Relaxed structures from a DFT study of a vacancy of S beside a vacancy of S in the same plane in free-standing monolayer WSSe (Janus 2H)

They can include metastable forms and reference structures, such as a clean host or a free molecule. Learned potentials proposed many of the starting structures, and made any amorphous part.

A slab (S34Se36W36, charge +2), relaxed in r2SCAN+rVV10:
106
Lattice="19.4011 0 0 -9.7005 16.8018 0 0 0 19" pbc="T T F"
Se -0.02 1.85 7.746
Se -1.642 4.663 7.75
Se 3.228 1.883 7.898
Se 16.19 1.878 7.855
Se 1.61 4.665 7.876
Se 14.552 4.686 7.92
Se -3.252 7.463 7.905
Se 0.012 7.458 7.898
Se -8.099 15.855 7.905
Se -4.842 15.869 7.949
Se 8.099 15.857 7.919
Se 6.465 1.881 7.988
Se 9.706 1.879 8.005
Se 12.949 1.879 7.981
Se 4.836 4.678 8.006
Se 8.075 4.675 8.029
Se 11.313 4.674 8.009
Se 3.236 7.452 8.007
Se 6.459 7.463 8.041
Se 9.688 7.466 8.034
Se 12.92 7.467 7.991
Se -4.859 10.268 7.974
Se -1.612 10.277 7.95
Se 1.628 10.261 7.99
Se 4.853 10.257 8.03
Se 8.077 10.258 8.035
Se 11.306 10.261 8.01
Se -6.472 13.062 7.974
Se -3.23 13.071 7.968
Se 0.013 13.074 7.981
Se 3.246 13.068 8.006
Se 6.47 13.061 8.01
Se 9.692 13.056 7.991
Se -1.606 15.878 7.981
Se 1.631 15.877 7.993
Se 4.866 15.874 7.98
W -1.545 2.842 9.438
W 0.007 0.089 9.545
W 1.496 2.758 9.511
W -0.097 5.523 9.513
W -3.153 5.565 9.547
W 3.199 0.021 9.605
W 16.232 0.053 9.623
W 14.631 2.83 9.623
W -1.616 8.362 9.607
W 6.457 0.001 9.668
W 9.709 0.005 9.69
W 12.965 0.018 9.682
W 4.807 2.794 9.669
W 8.077 2.797 9.708
W 11.343 2.804 9.697
W 3.168 5.564 9.683
W 6.443 5.589 9.729
W 9.704 5.597 9.726
W 12.965 5.597 9.682
W -4.837 8.389 9.662
W 1.589 8.369 9.67
W 4.829 8.387 9.73
W 8.075 8.396 9.74
W 11.326 8.397 9.714
W -6.465 11.203 9.686
W -3.229 11.194 9.661
W -0.004 11.194 9.67
W 3.227 11.198 9.709
W 6.466 11.206 9.727
W 9.702 11.211 9.714
W -8.089 14.02 9.662
W -4.855 14.011 9.661
W -1.616 14.003 9.672
W 1.624 14.008 9.691
W 4.866 14.022 9.698
W 8.096 14.03 9.683
S 3.084 1.875 11.109
S 16.382 1.991 11.079
S 1.376 4.529 11.087
S 14.688 4.671 11.134
S -0.067 7.336 11.112
S -3.177 7.38 11.12
S -8.133 15.964 11.119
S 8.155 15.986 11.133
S 6.426 1.857 11.2
S 9.716 1.865 11.22
S 13.018 1.896 11.184
S 4.781 4.636 11.209
S 8.075 4.652 11.241
S 11.359 4.663 11.222
S 3.172 7.424 11.21
S 9.712 7.464 11.247
S 12.971 7.459 11.208
S -1.619 10.222 11.168
S 1.587 10.239 11.202
S -4.83 10.254 11.191
S 4.834 10.268 11.243
S 8.087 10.279 11.248
S 11.333 10.277 11.227
S -6.469 13.094 11.191
S -3.238 13.067 11.187
S -0.006 13.062 11.201
S 3.238 13.083 11.221
S 6.484 13.106 11.223
S 9.711 13.104 11.208
S -4.892 15.891 11.169
S -1.626 15.868 11.201
S 1.639 15.882 11.209
S 4.916 15.927 11.185
S 6.445 7.455 11.254

A slab (S34Se36W36, charge +1, net moment 1 μB), relaxed in r2SCAN+rVV10:
106
Lattice="19.4011 0 0 -9.7005 16.8018 0 0 0 19" pbc="T T F"
Se -0.02 1.851 7.747
Se -1.641 4.662 7.751
Se 3.227 1.884 7.9
Se 16.19 1.879 7.856
Se 1.609 4.664 7.88
Se 14.551 4.686 7.919
Se -3.252 7.462 7.905
Se 0.011 7.455 7.901
Se -8.099 15.856 7.904
Se -4.841 15.869 7.949
Se 8.099 15.859 7.918
Se 6.465 1.88 7.987
Se 9.706 1.878 8.003
Se 12.947 1.878 7.978
Se 4.837 4.678 8.002
Se 8.075 4.674 8.025
Se 11.313 4.674 8.005
Se 3.235 7.452 8.003
Se 6.459 7.463 8.035
Se 9.688 7.466 8.028
Se 12.919 7.467 7.987
Se -4.858 10.267 7.971
Se -1.612 10.276 7.951
Se 1.627 10.261 7.987
Se 4.852 10.257 8.025
Se 8.076 10.259 8.028
Se 11.306 10.261 8.005
Se -6.472 13.062 7.971
Se -3.229 13.071 7.968
Se 0.012 13.074 7.981
Se 3.245 13.067 8.004
Se 6.47 13.061 8.004
Se 9.692 13.056 7.986
Se -1.606 15.877 7.981
Se 1.63 15.877 7.993
Se 4.865 15.874 7.977
W -1.543 2.843 9.44
W 0.006 0.09 9.542
W 1.495 2.758 9.513
W -0.097 5.52 9.515
W -3.154 5.564 9.545
W 3.199 0.02 9.604
W 16.231 0.052 9.619
W 14.629 2.83 9.62
W -1.617 8.362 9.607
W 6.456 0.003 9.668
W 9.709 0.005 9.689
W 12.965 0.018 9.679
W 4.809 2.796 9.666
W 8.077 2.797 9.704
W 11.342 2.806 9.694
W 3.172 5.565 9.677
W 6.444 5.591 9.723
W 9.704 5.597 9.721
W 12.964 5.599 9.677
W -4.838 8.387 9.658
W 1.592 8.369 9.667
W 4.83 8.387 9.723
W 8.076 8.397 9.733
W 11.323 8.398 9.708
W -6.465 11.203 9.682
W -3.231 11.194 9.659
W -0.003 11.192 9.669
W 3.228 11.197 9.705
W 6.466 11.207 9.72
W 9.701 11.209 9.707
W -8.091 14.02 9.657
W -4.856 14.01 9.659
W -1.616 14.003 9.672
W 1.624 14.007 9.689
W 4.867 14.021 9.694
W 8.097 14.028 9.676
S 3.086 1.876 11.111
S 16.379 1.988 11.081
S 1.387 4.534 11.093
S 14.684 4.671 11.136
S -0.065 7.337 11.114
S -3.179 7.38 11.123
S -8.133 15.962 11.12
S 8.154 15.982 11.135
S 6.426 1.859 11.203
S 9.715 1.867 11.221
S 13.017 1.897 11.184
S 4.783 4.639 11.211
S 8.075 4.655 11.241
S 11.357 4.665 11.223
S 3.175 7.425 11.212
S 9.711 7.465 11.247
S 12.968 7.459 11.208
S -1.62 10.221 11.168
S 1.59 10.238 11.204
S -4.833 10.253 11.192
S 4.835 10.267 11.242
S 8.086 10.279 11.246
S 11.331 10.276 11.226
S -6.472 13.092 11.191
S -3.24 13.066 11.188
S -0.005 13.061 11.202
S 3.24 13.082 11.221
S 6.485 13.105 11.222
S 9.71 13.103 11.207
S -4.893 15.891 11.169
S -1.626 15.869 11.202
S 1.64 15.883 11.21
S 4.917 15.925 11.184
S 6.446 7.456 11.253

A slab (S34Se36W36), relaxed in r2SCAN+rVV10:
106
Lattice="19.4011 0 0 -9.7005 16.8018 0 0 0 19" pbc="T T F"
Se -0.021 1.853 7.746
Se -1.639 4.659 7.748
Se 3.226 1.885 7.905
Se 16.189 1.88 7.86
Se 1.607 4.663 7.882
Se 14.551 4.686 7.92
Se -3.251 7.461 7.907
Se 0.01 7.453 7.905
Se -8.099 15.859 7.907
Se 8.099 15.86 7.919
Se 6.465 1.881 7.989
Se 9.705 1.878 8.008
Se 12.945 1.878 7.98
Se 4.838 4.677 7.997
Se 8.076 4.674 8.025
Se 11.313 4.673 8.005
Se 3.235 7.453 7.998
Se 6.459 7.464 8.032
Se 9.689 7.466 8.026
Se 12.919 7.468 7.987
Se -4.858 10.266 7.974
Se -1.612 10.276 7.955
Se 1.627 10.261 7.989
Se 4.851 10.258 8.024
Se 8.075 10.259 8.026
Se 11.307 10.263 8.006
Se -6.473 13.063 7.974
Se -3.23 13.071 7.974
Se 0.012 13.073 7.988
Se 3.244 13.067 8.007
Se 6.469 13.062 8.004
Se 9.693 13.056 7.986
Se -4.841 15.869 7.954
Se -1.607 15.878 7.989
Se 1.63 15.877 7.998
Se 4.864 15.873 7.979
W -1.542 2.844 9.44
W 0.005 0.094 9.54
W 1.491 2.757 9.514
W -0.1 5.516 9.516
W -3.151 5.561 9.542
W 3.199 0.021 9.608
W 16.231 0.052 9.618
W 14.627 2.83 9.619
W -1.617 8.361 9.609
W 6.455 0.006 9.673
W 9.709 0.006 9.695
W 12.965 0.019 9.682
W 4.81 2.801 9.665
W 8.076 2.8 9.706
W 11.341 2.808 9.696
W 3.176 5.568 9.669
W 6.444 5.592 9.719
W 9.704 5.598 9.72
W 12.963 5.601 9.675
W -4.839 8.384 9.658
W 1.596 8.367 9.665
W 4.83 8.386 9.719
W 8.077 8.398 9.73
W 11.321 8.399 9.707
W -6.465 11.203 9.684
W -3.232 11.192 9.664
W -0.001 11.19 9.673
W 3.228 11.195 9.706
W 6.466 11.207 9.719
W 9.7 11.208 9.706
W -8.095 14.021 9.657
W -4.858 14.009 9.664
W -1.616 14.003 9.678
W 1.625 14.007 9.694
W 4.868 14.02 9.695
W 8.099 14.027 9.674
S 3.085 1.879 11.115
S 16.376 1.988 11.086
S 1.399 4.541 11.098
S 14.684 4.672 11.141
S -0.064 7.335 11.117
S -3.178 7.377 11.128
S -8.136 15.963 11.126
S 8.154 15.982 11.139
S 6.423 1.864 11.209
S 9.715 1.871 11.226
S 13.017 1.899 11.188
S 4.783 4.643 11.217
S 8.074 4.659 11.245
S 11.357 4.668 11.227
S 3.179 7.423 11.217
S 12.966 7.459 11.213
S -4.835 10.249 11.198
S -1.62 10.218 11.172
S 1.592 10.233 11.209
S 4.837 10.264 11.244
S 8.086 10.278 11.249
S 11.329 10.276 11.23
S -6.476 13.092 11.197
S -3.242 13.064 11.194
S -0.003 13.059 11.208
S 3.243 13.079 11.225
S 6.487 13.104 11.227
S 9.708 13.102 11.212
S -4.896 15.892 11.173
S -1.627 15.871 11.208
S 1.642 15.884 11.215
S 4.919 15.925 11.188
S 6.446 7.457 11.254
S 9.709 7.466 11.25

A slab (S34Se36W36, charge +1, net moment 1 μB), relaxed in HSE06:
106
Lattice="19.3317 0 0 -9.6658 16.7417 0 0 0 19" pbc="T T F"
Se -0.019 1.842 7.765
Se -1.636 4.644 7.768
Se 3.217 1.877 7.899
Se 16.135 1.874 7.861
Se 1.606 4.648 7.881
Se 14.499 4.67 7.919
Se -3.242 7.435 7.905
Se 0.012 7.429 7.9
Se -1.607 10.239 7.946
Se -8.07 15.797 7.904
Se -4.824 15.811 7.945
Se 8.072 15.801 7.918
Se 6.444 1.873 7.979
Se 9.672 1.871 7.994
Se 12.902 1.872 7.973
Se 4.82 4.661 7.996
Se 8.047 4.657 8.013
Se 11.274 4.657 7.997
Se 3.224 7.425 7.996
Se 6.437 7.436 8.022
Se 9.655 7.439 8.015
Se 12.874 7.44 7.98
Se -4.841 10.23 7.966
Se 1.622 10.225 7.979
Se 4.835 10.221 8.013
Se 8.048 10.222 8.015
Se 11.267 10.225 7.995
Se -6.449 13.015 7.965
Se -3.218 13.024 7.962
Se 0.013 13.027 7.973
Se 3.234 13.021 7.994
Se 6.448 13.015 7.996
Se 9.659 13.009 7.979
Se -1.6 15.82 7.973
Se 1.625 15.82 7.984
Se 4.85 15.817 7.972
W -1.541 2.83 9.448
W 0.007 0.077 9.544
W 1.501 2.751 9.514
W -3.151 5.55 9.546
W -0.089 5.506 9.515
W 3.189 0.019 9.599
W 16.172 0.048 9.616
W 14.573 2.819 9.617
W -1.611 8.333 9.6
W -4.823 8.358 9.65
W -3.219 11.154 9.649
W -8.062 13.967 9.649
W -4.838 13.958 9.649
W 6.435 0.003 9.657
W 9.675 0.005 9.676
W 12.918 0.017 9.668
W 4.796 2.785 9.657
W 8.05 2.788 9.69
W 11.3 2.796 9.681
W 3.165 5.547 9.671
W 6.424 5.572 9.708
W 9.669 5.578 9.705
W 12.916 5.58 9.668
W 1.589 8.342 9.658
W 4.815 8.357 9.708
W 8.049 8.367 9.715
W 11.282 8.368 9.694
W -6.442 11.162 9.671
W -0.002 11.153 9.657
W 3.218 11.158 9.69
W 6.444 11.165 9.704
W 9.666 11.167 9.693
W -1.609 13.953 9.66
W 1.62 13.957 9.676
W 4.85 13.968 9.681
W 8.069 13.975 9.667
S 3.086 1.868 11.104
S 16.308 1.973 11.078
S 1.391 4.523 11.086
S 14.622 4.655 11.13
S -0.06 7.32 11.105
S -3.171 7.361 11.116
S -8.098 15.897 11.114
S 8.121 15.915 11.128
S 6.409 1.852 11.188
S 9.68 1.86 11.204
S 12.963 1.888 11.172
S 4.775 4.623 11.198
S 8.048 4.639 11.224
S 11.312 4.649 11.207
S 3.17 7.404 11.198
S 6.427 7.431 11.235
S 9.675 7.438 11.229
S 12.917 7.435 11.196
S -4.817 10.218 11.18
S -1.613 10.188 11.156
S 1.587 10.205 11.189
S 4.821 10.23 11.224
S 8.057 10.24 11.229
S 11.289 10.238 11.21
S -6.447 13.042 11.179
S -3.226 13.019 11.175
S -0.003 13.015 11.187
S 3.229 13.033 11.204
S 9.675 13.05 11.195
S 6.461 13.053 11.207
S -4.871 15.832 11.156
S -1.618 15.812 11.187
S 1.633 15.824 11.194
S 4.895 15.862 11.172

A slab (S34Se36W36), relaxed in HSE06:
106
Lattice="19.3317 0 0 -9.6658 16.7417 0 0 0 19" pbc="T T F"
Se -0.02 1.846 7.757
Se -1.634 4.642 7.759
Se 3.215 1.878 7.908
Se 16.133 1.874 7.864
Se 1.602 4.645 7.885
Se 14.501 4.67 7.925
Se -3.24 7.433 7.912
Se 0.012 7.425 7.908
Se -8.07 15.8 7.91
Se 8.073 15.803 7.922
Se 6.443 1.873 7.99
Se 9.671 1.871 8.007
Se 12.899 1.871 7.98
Se 4.822 4.661 7.997
Se 8.048 4.657 8.023
Se 11.274 4.657 8.005
Se 3.224 7.426 7.998
Se 6.438 7.437 8.029
Se 9.656 7.439 8.025
Se 12.874 7.441 7.99
Se -4.84 10.229 7.978
Se -1.606 10.239 7.958
Se 1.622 10.223 7.99
Se 4.835 10.222 8.022
Se 8.048 10.223 8.024
Se 11.268 10.226 8.006
Se -6.449 13.016 7.978
Se -3.217 13.024 7.977
Se 0.012 13.026 7.99
Se 3.233 13.02 8.006
Se 6.448 13.016 8.003
Se 9.66 13.009 7.987
Se -4.823 15.811 7.957
Se -1.601 15.82 7.99
Se 1.624 15.819 7.998
Se 4.847 15.816 7.978
W -1.538 2.832 9.442
W 0.006 0.09 9.541
W 1.491 2.748 9.516
W -3.141 5.541 9.544
W -0.096 5.498 9.516
W 3.188 0.02 9.607
W 16.173 0.049 9.616
W 14.573 2.819 9.618
W -1.61 8.331 9.608
W 6.433 0.006 9.67
W 9.675 0.006 9.69
W 12.919 0.018 9.677
W 4.793 2.792 9.662
W 8.048 2.79 9.701
W 11.301 2.797 9.691
W 3.166 5.548 9.666
W 6.422 5.573 9.713
W 9.67 5.578 9.714
W 12.917 5.581 9.673
W 1.592 8.336 9.662
W -4.821 8.353 9.658
W 4.815 8.356 9.712
W 8.049 8.368 9.722
W 11.281 8.368 9.703
W 0 11.149 9.67
W -6.441 11.162 9.682
W -3.22 11.152 9.662
W 3.218 11.155 9.7
W 6.444 11.166 9.712
W 9.666 11.167 9.702
W -8.065 13.97 9.656
W -4.84 13.958 9.662
W -1.609 13.952 9.676
W 1.621 13.956 9.69
W 4.851 13.969 9.69
W 8.071 13.976 9.67
S 3.079 1.871 11.113
S 16.311 1.975 11.084
S 1.401 4.528 11.096
S 14.629 4.654 11.139
S -0.061 7.311 11.113
S -3.166 7.352 11.126
S -8.104 15.904 11.124
S 8.124 15.921 11.136
S 6.402 1.859 11.201
S 9.68 1.864 11.217
S 12.969 1.891 11.182
S 4.77 4.628 11.21
S 8.046 4.643 11.235
S 11.316 4.651 11.22
S 3.171 7.398 11.209
S 6.425 7.43 11.243
S 9.674 7.439 11.24
S 12.918 7.432 11.208
S -4.817 10.213 11.193
S -1.612 10.181 11.167
S 1.589 10.196 11.201
S 4.822 10.227 11.234
S 8.057 10.24 11.239
S 11.288 10.238 11.222
S -6.452 13.045 11.192
S -3.229 13.017 11.189
S -0.001 13.012 11.201
S 3.233 13.032 11.216
S 6.465 13.055 11.217
S 9.673 13.053 11.206
S -4.877 15.835 11.168
S -1.62 15.815 11.201
S 1.637 15.826 11.207
S 4.901 15.866 11.181

A slab (S34Se36W36, charge +2), relaxed in HSE06:
106
Lattice="19.3317 0 0 -9.6658 16.7417 0 0 0 19" pbc="T T F"
Se -0.018 1.839 7.763
Se -1.637 4.645 7.764
Se 3.219 1.876 7.894
Se 16.134 1.874 7.858
Se 1.608 4.648 7.876
Se 14.498 4.669 7.918
Se -3.243 7.435 7.902
Se 0.013 7.429 7.895
Se -1.606 10.238 7.942
Se -8.071 15.795 7.902
Se -4.824 15.811 7.941
Se 8.072 15.801 7.918
Se 6.444 1.873 7.979
Se 9.672 1.871 7.993
Se 12.902 1.872 7.973
Se 4.819 4.662 8
Se 8.047 4.658 8.017
Se 11.273 4.658 8
Se 3.225 7.423 8.001
Se 6.436 7.436 8.028
Se 9.654 7.439 8.021
Se 12.873 7.439 7.982
Se -4.841 10.23 7.964
Se 1.623 10.224 7.979
Se 4.836 10.22 8.017
Se 8.048 10.221 8.021
Se 11.265 10.224 7.998
Se -6.449 13.014 7.964
Se -3.217 13.023 7.956
Se 0.014 13.027 7.968
Se 3.235 13.02 7.993
Se 6.449 13.014 8
Se 9.658 13.009 7.982
Se -1.599 15.82 7.968
Se 1.626 15.82 7.981
Se 4.851 15.817 7.973
W -1.542 2.828 9.444
W 0.008 0.076 9.546
W 1.503 2.75 9.511
W -3.152 5.55 9.546
W -0.088 5.507 9.511
W 3.19 0.018 9.597
W 16.172 0.051 9.618
W 14.574 2.818 9.618
W -1.611 8.333 9.597
W -3.217 11.154 9.646
W -4.837 13.958 9.646
W 6.436 0.001 9.653
W 9.674 0.003 9.673
W 12.917 0.016 9.668
W 4.795 2.782 9.659
W 8.051 2.786 9.691
W 11.3 2.794 9.683
W 3.161 5.544 9.678
W 6.423 5.57 9.715
W 9.669 5.578 9.71
W 12.917 5.577 9.672
W 1.585 8.342 9.659
W -4.822 8.36 9.651
W 4.814 8.357 9.715
W 8.047 8.366 9.723
W 11.285 8.367 9.699
W -6.442 11.162 9.671
W -0.003 11.154 9.654
W 3.217 11.158 9.692
W 6.443 11.165 9.71
W 9.667 11.169 9.699
W -8.059 13.966 9.651
W -1.608 13.952 9.655
W 1.618 13.957 9.673
W 4.848 13.969 9.683
W 8.067 13.977 9.673
S 3.084 1.865 11.099
S 16.312 1.976 11.073
S 1.379 4.516 11.078
S 14.625 4.654 11.125
S -0.064 7.318 11.1
S -3.169 7.361 11.11
S -8.097 15.897 11.109
S 8.122 15.919 11.125
S 6.41 1.848 11.184
S 9.68 1.856 11.202
S 12.964 1.885 11.17
S 4.772 4.619 11.194
S 8.048 4.635 11.224
S 11.313 4.646 11.205
S 3.164 7.403 11.194
S 6.426 7.43 11.237
S 9.676 7.438 11.23
S 12.921 7.435 11.193
S -4.813 10.22 11.175
S -1.613 10.189 11.151
S 1.583 10.207 11.184
S 4.817 10.232 11.224
S 8.058 10.241 11.23
S 11.292 10.239 11.21
S -6.443 13.043 11.175
S -3.224 13.02 11.169
S -0.005 13.016 11.182
S 3.226 13.035 11.202
S 6.459 13.055 11.206
S 9.677 13.052 11.194
S -4.869 15.83 11.152
S -1.618 15.81 11.182
S 1.631 15.823 11.191
S 4.893 15.864 11.17

A slab (S34Se36W36, charge -1, net moment 1 μB), relaxed in r2SCAN+rVV10:
106
Lattice="19.4011 0 0 -9.7005 16.8018 0 0 0 19" pbc="T T F"
Se -0.014 1.827 7.733
Se -1.666 4.678 7.733
Se 3.232 1.874 7.906
Se 16.209 1.893 7.886
Se 1.592 4.648 7.895
Se 14.529 4.682 7.914
Se -3.26 7.496 7.886
Se 0.005 7.454 7.911
Se -8.08 15.837 7.895
Se 8.094 15.849 7.925
Se 6.468 1.878 8
Se 9.709 1.878 8.021
Se 12.955 1.881 7.991
Se 4.824 4.671 8.014
Se 8.067 4.671 8.039
Se 11.304 4.672 8.013
Se 3.223 7.441 8.015
Se 6.448 7.457 8.048
Se 9.679 7.462 8.036
Se 12.91 7.471 7.986
Se -4.86 10.277 7.974
Se -1.607 10.287 7.956
Se 1.627 10.26 8.001
Se 4.845 10.252 8.041
Se 8.068 10.254 8.038
Se 11.303 10.262 8.01
Se 9.691 13.049 7.991
Se -6.467 13.059 7.976
Se -3.22 13.074 7.978
Se 0.021 13.078 8
Se 3.249 13.069 8.024
Se 6.467 13.058 8.017
Se -4.826 15.864 7.954
Se -1.596 15.879 7.999
Se 1.641 15.88 8.015
Se 4.876 15.88 7.993
W -1.474 2.884 9.431
W 0.046 0.068 9.528
W 1.487 2.706 9.52
W -0.138 5.507 9.519
W -3.171 5.611 9.515
W 3.211 0.004 9.605
W 16.245 0.052 9.629
W 14.63 2.843 9.626
W -1.628 8.374 9.604
W 6.462 0.001 9.68
W 9.716 0.007 9.708
W 12.975 0.024 9.697
W 4.807 2.789 9.674
W 8.076 2.796 9.718
W 11.346 2.808 9.706
W 3.156 5.553 9.682
W 6.433 5.584 9.734
W 9.698 5.595 9.73
W 12.955 5.606 9.673
W -4.842 8.394 9.652
W 1.586 8.366 9.675
W 4.819 8.378 9.735
W 8.07 8.393 9.741
W 11.317 8.399 9.71
W -6.465 11.204 9.686
W -3.23 11.197 9.665
W -0.001 11.194 9.682
W 3.226 11.195 9.721
W 6.462 11.203 9.732
W 9.699 11.203 9.713
W -8.086 14.014 9.657
W -4.851 14.006 9.665
W -1.61 14.004 9.687
W 1.631 14.01 9.709
W 4.872 14.023 9.709
W 8.102 14.02 9.679
S 3.088 1.854 11.125
S 16.417 2.013 11.072
S 1.358 4.506 11.104
S 14.688 4.694 11.134
S -0.083 7.331 11.117
S -3.186 7.396 11.13
S -8.117 15.95 11.134
S 8.178 15.98 11.138
S 6.424 1.858 11.219
S 9.719 1.872 11.238
S 13.028 1.906 11.199
S 4.768 4.631 11.229
S 11.358 4.67 11.234
S 3.161 7.412 11.229
S 12.966 7.463 11.21
S -1.622 10.223 11.176
S 1.587 10.232 11.221
S -4.834 10.253 11.198
S 11.33 10.275 11.233
S -6.471 13.09 11.199
S -3.238 13.064 11.199
S 0 13.061 11.219
S 3.247 13.081 11.24
S 6.49 13.103 11.238
S 9.713 13.098 11.215
S -4.887 15.884 11.176
S -1.622 15.871 11.218
S 1.651 15.888 11.229
S 4.932 15.932 11.201
S 8.068 4.655 11.256
S 6.438 7.45 11.267
S 9.707 7.464 11.257
S 4.832 10.259 11.258
S 8.084 10.275 11.259

A slab (S34Se36W36, charge -1, net moment 1 μB), relaxed in HSE06:
106
Lattice="19.3317 0 0 -9.6658 16.7417 0 0 0 19" pbc="T T F"
Se -0.014 1.821 7.741
Se -1.659 4.662 7.743
Se 3.223 1.868 7.905
Se 16.153 1.888 7.888
Se 1.589 4.632 7.897
Se 14.476 4.667 7.916
Se 0.007 7.428 7.912
Se -3.249 7.471 7.887
Se -8.051 15.78 7.895
Se 8.066 15.792 7.925
Se 6.446 1.873 8
Se 9.675 1.873 8.021
Se 12.91 1.876 7.991
Se 4.808 4.656 8.015
Se 8.039 4.655 8.039
Se 11.264 4.657 8.013
Se 3.213 7.415 8.016
Se 6.427 7.431 8.048
Se 9.645 7.437 8.036
Se 12.864 7.446 7.987
Se -4.842 10.241 7.974
Se 1.623 10.223 8.001
Se 4.83 10.215 8.04
Se 8.041 10.218 8.038
Se 11.263 10.225 8.01
Se -1.601 10.251 7.955
Se -6.443 13.012 7.975
Se -3.208 13.028 7.977
Se 0.022 13.032 7.999
Se 3.238 13.022 8.023
Se 6.444 13.01 8.016
Se 9.657 13.002 7.99
Se -4.807 15.807 7.954
Se -1.589 15.823 7.998
Se 1.635 15.824 8.014
Se 4.859 15.823 7.992
W -1.469 2.872 9.434
W 0.045 0.065 9.524
W 1.491 2.697 9.516
W -0.13 5.491 9.517
W -3.164 5.596 9.513
W 3.201 0.003 9.599
W 16.187 0.049 9.624
W 14.577 2.834 9.623
W -1.622 8.346 9.6
W -4.824 8.365 9.648
W 6.44 0.002 9.675
W 9.682 0.008 9.703
W 12.93 0.024 9.692
W 4.791 2.78 9.67
W 8.048 2.787 9.714
W 11.305 2.8 9.701
W 3.148 5.535 9.679
W 6.412 5.566 9.73
W 9.664 5.577 9.725
W 12.909 5.588 9.669
W 1.582 8.336 9.671
W 4.804 8.349 9.73
W 8.042 8.364 9.736
W 11.277 8.371 9.706
W -6.441 11.164 9.681
W -3.218 11.158 9.66
W 0.001 11.154 9.677
W 3.216 11.155 9.715
W 6.44 11.163 9.727
W 9.665 11.164 9.708
W -8.057 13.964 9.652
W -4.832 13.956 9.66
W -1.603 13.955 9.682
W 1.626 13.96 9.703
W 4.856 13.973 9.703
W 8.073 13.969 9.673
S 3.08 1.846 11.119
S 16.352 2.002 11.067
S 1.362 4.493 11.096
S 14.633 4.681 11.128
S -0.082 7.308 11.112
S -3.174 7.373 11.125
S -8.088 15.892 11.126
S 8.148 15.92 11.131
S 6.402 1.851 11.21
S 9.685 1.866 11.229
S 12.981 1.901 11.191
S 4.754 4.615 11.221
S 8.041 4.639 11.248
S 11.317 4.655 11.226
S 3.153 7.387 11.222
S 9.673 7.439 11.249
S 12.92 7.438 11.202
S -4.816 10.218 11.189
S -1.615 10.187 11.167
S 1.583 10.196 11.212
S 4.817 10.224 11.249
S 8.057 10.239 11.25
S 11.291 10.239 11.225
S -6.446 13.044 11.19
S -3.225 13.018 11.19
S 0 13.015 11.21
S 3.237 13.034 11.23
S 6.468 13.055 11.228
S 9.68 13.052 11.206
S -4.869 15.828 11.168
S -1.615 15.814 11.209
S 1.645 15.831 11.22
S 4.914 15.874 11.192
S 6.417 7.425 11.259

A slab (S34Se36W36, charge -2, net moment 2 μB), relaxed in r2SCAN+rVV10:
106
Lattice="19.4011 0 0 -9.7005 16.8018 0 0 0 19" pbc="T T F"
Se -0.013 1.833 7.745
Se -1.654 4.676 7.745
Se 1.631 4.675 7.838
Se 3.23 1.871 7.903
Se 16.216 1.896 7.898
Se 14.522 4.671 7.905
Se -3.255 7.499 7.879
Se 0.002 7.464 7.902
Se -8.067 15.835 7.879
Se 8.072 15.843 7.905
Se 6.47 1.874 7.994
Se 9.708 1.874 8.024
Se 12.955 1.876 7.995
Se 4.843 4.669 7.995
Se 8.074 4.667 8.033
Se 11.305 4.667 8.01
Se 3.231 7.461 7.995
Se 6.454 7.461 8.035
Se 9.683 7.461 8.029
Se 12.913 7.47 7.979
Se -4.857 10.277 7.971
Se -1.608 10.283 7.959
Se 1.624 10.269 7.994
Se 4.845 10.26 8.033
Se 8.068 10.257 8.029
Se 11.306 10.262 8.003
Se 9.692 13.05 7.979
Se -6.463 13.058 7.971
Se -3.221 13.076 7.982
Se 0.016 13.08 8.005
Se 3.243 13.073 8.023
Se 6.459 13.059 8.01
Se -4.833 15.869 7.959
Se -1.599 15.878 8.005
Se 1.635 15.88 8.02
Se 4.869 15.884 7.995
W 0.016 0.031 9.504
W 1.476 2.817 9.492
W -1.458 2.895 9.462
W -0.056 5.472 9.491
W -3.2 5.599 9.504
W 3.197 0.002 9.603
W 16.239 0.048 9.629
W 14.626 2.839 9.628
W -4.841 8.393 9.644
W -1.633 8.369 9.603
W -8.086 14.014 9.644
W 6.46 0.004 9.683
W 9.712 0.005 9.713
W 12.968 0.021 9.702
W 4.812 2.793 9.659
W 8.074 2.794 9.716
W 11.343 2.806 9.707
W 3.172 5.566 9.654
W 6.44 5.589 9.721
W 9.701 5.595 9.724
W 12.956 5.601 9.666
W 1.591 8.373 9.659
W 4.826 8.384 9.721
W 8.072 8.395 9.731
W 11.318 8.399 9.702
W -6.464 11.203 9.681
W -3.23 11.198 9.666
W -0.001 11.195 9.682
W 3.223 11.198 9.716
W 6.462 11.206 9.724
W 9.698 11.203 9.702
W -4.852 14.007 9.666
W -1.614 14.004 9.693
W 1.626 14.01 9.713
W 4.867 14.023 9.707
W 8.094 14.021 9.666
S 3.065 1.885 11.091
S 16.414 2.01 11.083
S 1.405 4.546 11.132
S 14.679 4.689 11.138
S -0.068 7.313 11.091
S -3.193 7.386 11.123
S -8.134 15.945 11.124
S 8.167 15.97 11.137
S 6.418 1.862 11.217
S 9.715 1.873 11.24
S 13.023 1.904 11.202
S 4.774 4.637 11.209
S 8.069 4.657 11.249
S 11.358 4.671 11.23
S 3.168 7.418 11.209
S 9.708 7.466 11.249
S 12.966 7.462 11.2
S -1.622 10.218 11.174
S 1.588 10.229 11.217
S -4.836 10.251 11.194
S 4.834 10.261 11.248
S 8.085 10.276 11.248
S 11.328 10.275 11.224
S -6.475 13.09 11.193
S -3.242 13.064 11.204
S -0.003 13.059 11.224
S 3.245 13.079 11.239
S 6.49 13.103 11.23
S 9.711 13.1 11.2
S -4.896 15.89 11.174
S -1.627 15.871 11.224
S 1.645 15.885 11.236
S 4.926 15.929 11.202
S 6.441 7.453 11.255
